Relaxed surfaces of Ta4W5Re3C8N4 (Imm2)

Miller indices refer to the conventional cell with roughly a = 11.4 Å, b = 2.9 Å, c = 15.2 Å. A slab's termination, or an adsorbate's site, needn't be the most stable one. Unless it was free, the lattice is the bulk crystal's, which may come from another functional.

A (001) slab (16 C, 8 N, 6 Re, 8 Ta and 10 W atoms), relaxed in r2SCAN with the first 16 atoms held:
48
Lattice="2.9032 0 0 0 11.347 0 0 0 28.3906" pbc="T T F"
Ta 0 0 12.478
Ta 0 2.834 12.471
Ta 0 5.674 12.48
Ta 0 8.513 12.471
N 1.452 1.422 13.349
N 1.452 9.926 13.349
N 1.452 4.25 13.351
N 1.452 7.097 13.351
W 1.452 0 15.043
W 1.452 2.841 15.04
W 1.452 5.674 15.043
W 1.452 8.506 15.04
C 0 1.43 15.852
C 0 4.256 15.854
C 0 7.091 15.854
C 0 9.917 15.852
W 0 0 7.532
W 0 2.828 7.524
W 0 5.674 7.509
W 0 8.519 7.524
C 1.452 1.418 8.244
C 1.452 4.242 8.245
C 1.452 7.105 8.245
C 1.452 9.929 8.244
Re 1.452 0 9.939
Re 1.452 2.835 9.94
W 1.452 5.674 9.919
Re 1.452 8.512 9.94
C 0 1.41 10.768
C 0 4.232 10.769
C 0 7.115 10.769
C 0 9.937 10.768
W 0 0 17.514
Re 0 2.842 17.517
Re 0 5.674 17.515
Re 0 8.505 17.517
C 1.452 1.449 18.365
C 1.452 4.266 18.364
C 1.452 7.081 18.364
C 1.452 9.898 18.365
Ta 1.452 0 20.13
Ta 1.452 2.837 20.119
Ta 1.452 5.674 20.122
Ta 1.452 8.51 20.119
N 0 4.261 20.748
N 0 7.086 20.748
N 0 1.427 20.754
N 0 9.92 20.754
